Relaxed structures: R-3m NaHF2(01-12) on Fd-3m ZnGa2O4(110)

3 cells of NaHF2(01-12) on 1 of ZnGa2O4(110), with [20-2-1] along [1-10]; the film is strained by +1.1% and −3.3% in the plane and +2.6% along its normal. The learned potential PET-MAD placed the film on the substrate, for up to three pairs of terminations. DFT then relaxed up to 6 Å on each side of the interface, with the rest of the substrate held and the rest of the film rigid, and the same atoms of each slab alone.

The interface (42 F, 28 Ga, 21 H, 21 Na, 56 O and 14 Zn atoms), relaxed in r2SCAN+rVV10:
182
Lattice="5.8848 0 0 0 8.3223 0 0 0 53.76" pbc="T T F"
O 2.953 4.869 6.929
O 2.944 1.288 7.31
Ga 2.947 3.179 7.353
Zn 2.944 6.181 8.323
O 1.428 7.407 8.634
O 4.459 7.407 8.634
Ga 1.605 0.915 8.712
Ga 4.281 0.913 8.714
O 1.551 2.928 8.679
O 4.336 2.924 8.684
Zn 0 3.943 8.937
O 0.002 0.962 9.818
Ga 0.002 7.223 9.891
O 2.943 1.165 10.083
Ga 2.942 3.124 10.165
O 2.942 5.07 10.195
O 0.001 5.299 10.207
Zn 0 2.032 11.529
Ga 1.485 5.237 11.547
Ga 4.399 5.237 11.546
O 1.31 7.183 11.531
O 4.574 7.184 11.532
O 1.576 3.222 11.566
O 4.307 3.221 11.566
Zn 2.942 8.228 11.605
O 2.942 5.106 12.876
O 0 5.296 12.876
Ga 2.942 3.121 13.01
Ga 0 7.282 13.01
O 0 0.945 13.145
O 2.942 1.135 13.145
Ga 1.471 1.04 14.481
Ga 4.414 1.04 14.481
O 1.605 3.026 14.481
O 4.279 3.026 14.481
Zn 0 4.161 14.481
Zn 2.942 6.242 14.481
O 1.337 7.377 14.481
O 4.548 7.377 14.481
O 0 0.945 15.818
O 2.942 1.135 15.818
Ga 2.942 3.121 15.953
Ga 0 7.282 15.953
O 2.942 5.106 16.087
O 0 5.296 16.087
Zn 2.942 0 17.424
Zn 0 2.081 17.424
O 1.605 3.216 17.424
O 4.279 3.216 17.424
Ga 1.471 5.202 17.424
Ga 4.414 5.202 17.424
O 1.337 7.187 17.424
O 4.548 7.187 17.424
O 2.942 5.106 18.761
O 0 5.296 18.761
Ga 2.942 3.121 18.895
Ga 0 7.282 18.895
O 0 0.945 19.029
O 2.942 1.135 19.029
Ga 1.471 1.04 20.366
Ga 4.414 1.04 20.366
O 1.605 3.026 20.366
O 4.279 3.026 20.366
Zn 0 4.161 20.366
Zn 2.942 6.242 20.366
O 1.337 7.377 20.366
O 4.548 7.377 20.366
O 0 0.945 21.703
O 2.942 1.135 21.703
Ga 2.942 3.121 21.837
Ga 0 7.282 21.837
O 2.942 5.106 21.972
O 0 5.296 21.972
Zn 0.005 2.035 23.314
O 1.581 3.225 23.293
O 4.303 3.22 23.285
Ga 1.483 5.235 23.286
Ga 4.409 5.234 23.293
O 1.319 7.183 23.306
O 4.572 7.188 23.328
Zn 2.94 8.264 23.278
O 2.946 5.069 24.619
O 0.008 5.306 24.637
Ga 2.941 3.108 24.702
O 2.924 1.17 24.813
Ga 0.034 7.247 24.943
O 0.031 0.978 25.011
Zn 0.03 3.934 25.893
Ga 4.337 0.963 26.104
O 1.589 2.955 26.244
O 4.335 2.977 26.171
O 1.463 7.398 26.186
O 4.513 7.426 26.25
Ga 1.562 0.93 26.28
Zn 2.976 6.182 26.299
O 3.066 1.251 27.533
Ga 2.972 3.21 27.553
O 3.042 4.978 27.781
F 0.29 0.967 27.931
Na 4.136 7.873 28.699
H 1.157 8.26 28.73
F 1.612 7.727 29.401
F 2.423 2.954 29.485
Na 0.276 2.422 29.765
Na 2.171 5.355 29.772
H 3.333 2.117 29.918
H 5.037 5.467 30.096
F 4.304 6.227 30.119
F 0.04 4.601 30.152
F 4.104 1.543 30.254
F 0.482 2.298 31.983
F 2.409 5.086 32.002
F 4.413 7.923 32.334
H 1.307 1.725 32.539
Na 0.3 4.508 32.49
H 3.235 4.52 32.518
Na 4.27 1.745 32.576
Na 2.351 7.261 32.58
H 5.23 7.321 32.662
F 4.066 3.936 33.043
F 2.122 1.161 33.053
F 0.269 6.664 33.058
F 4.578 1.487 34.776
F 0.655 4.261 34.776
F 2.616 7.035 34.776
H 5.413 0.949 35.31
Na 2.471 0.952 35.309
H 1.49 3.723 35.31
Na 4.433 3.726 35.309
Na 0.51 6.5 35.309
H 3.451 6.497 35.31
F 0.363 0.418 35.844
F 2.325 3.192 35.844
F 4.287 5.966 35.844
F 2.7 0.734 37.524
F 4.662 3.508 37.524
F 0.739 6.282 37.524
Na 0.594 0.199 38.058
H 3.535 0.196 38.058
Na 2.555 2.973 38.058
H 5.497 2.97 38.058
H 1.573 5.745 38.058
Na 4.517 5.747 38.058
F 0.447 2.439 38.593
F 2.409 5.213 38.593
F 4.37 7.987 38.593
F 2.784 2.755 40.273
F 4.746 5.529 40.273
F 0.823 8.303 40.273
Na 0.677 2.22 40.806
H 3.619 2.218 40.807
Na 2.639 4.994 40.806
H 5.58 4.992 40.807
H 1.657 7.766 40.807
Na 4.601 7.768 40.806
F 4.454 1.686 41.341
F 0.531 4.46 41.341
F 2.493 7.235 41.341
F 0.994 2.02 43.037
F 2.956 4.795 43.037
F 4.917 7.569 43.037
H 1.816 1.443 43.553
Na 4.762 1.437 43.595
Na 0.839 4.211 43.595
H 3.778 4.218 43.553
Na 2.801 6.985 43.595
H 5.739 6.992 43.553
F 2.632 0.864 44.078
F 4.594 3.639 44.078
F 0.67 6.413 44.078
F 5.023 1.254 45.877
F 1.1 4.029 45.877
F 3.061 6.803 45.877
Na 2.88 0.689 46.303
Na 4.842 3.463 46.303
Na 0.918 6.237 46.303
H 0.012 0.633 46.381
H 1.973 3.408 46.381
H 3.935 6.182 46.381
F 0.82 0.065 46.832
F 2.781 2.839 46.832
F 4.743 5.613 46.832

The strained slab of R-3m NaHF2(01-12) alone (42 F, 21 H and 21 Na atoms), relaxed in r2SCAN+rVV10:
84
Lattice="5.8848 0 0 0 8.3223 0 0 0 30.72" pbc="T T F"
F 0.311 0.373 6.587
F 2.273 3.147 6.586
F 4.234 5.921 6.589
H 3.071 2.583 7.04
H 5.033 5.357 7.043
H 1.109 8.131 7.042
Na 0.203 2.53 7.125
Na 2.165 5.304 7.127
Na 4.126 8.079 7.126
F 3.955 1.958 7.554
F 0.032 4.731 7.555
F 1.992 7.505 7.554
F 0.462 2.344 9.341
F 2.424 5.118 9.342
F 4.386 7.893 9.341
Na 4.218 1.77 9.829
Na 0.295 4.544 9.829
Na 2.256 7.318 9.829
H 1.283 1.764 9.869
H 3.245 4.539 9.869
H 5.206 7.312 9.868
F 2.104 1.185 10.382
F 4.065 3.959 10.382
F 0.142 6.733 10.382
F 4.533 1.518 12.077
F 0.61 4.293 12.077
F 2.572 7.067 12.077
Na 2.426 0.983 12.611
H 5.368 0.981 12.611
H 1.445 3.755 12.611
Na 4.388 3.757 12.611
Na 0.465 6.532 12.611
H 3.406 6.529 12.611
F 0.319 0.45 13.146
F 2.28 3.224 13.146
F 4.242 5.998 13.146
F 2.655 0.766 14.826
F 4.617 3.54 14.826
F 0.694 6.314 14.826
Na 0.549 0.231 15.359
H 3.49 0.228 15.36
Na 2.51 3.005 15.359
H 5.452 3.002 15.36
H 1.529 5.777 15.36
Na 4.472 5.779 15.359
F 0.402 2.471 15.895
F 2.364 5.245 15.895
F 4.326 8.019 15.895
F 0.778 0.013 17.575
F 2.739 2.787 17.575
F 4.701 5.561 17.575
H 3.574 2.249 18.109
Na 0.632 2.252 18.108
Na 2.594 5.026 18.108
H 5.536 5.024 18.109
H 1.612 7.798 18.109
Na 4.556 7.8 18.108
F 4.409 1.718 18.643
F 0.486 4.492 18.643
F 2.448 7.266 18.643
F 0.949 2.052 20.339
F 2.911 4.826 20.339
F 4.872 7.601 20.339
H 1.771 1.475 20.855
Na 4.717 1.468 20.897
Na 0.794 4.243 20.897
H 3.733 4.249 20.855
Na 2.756 7.017 20.897
H 5.694 7.024 20.855
F 2.587 0.896 21.38
F 4.549 3.67 21.38
F 0.626 6.444 21.38
F 4.978 1.286 23.179
F 1.055 4.061 23.179
F 3.016 6.835 23.179
Na 2.835 0.721 23.604
Na 4.797 3.495 23.604
Na 0.874 6.269 23.604
H 5.852 0.665 23.683
H 1.929 3.439 23.683
H 3.89 6.214 23.683
F 0.775 0.097 24.134
F 2.736 2.871 24.134
F 4.698 5.645 24.134
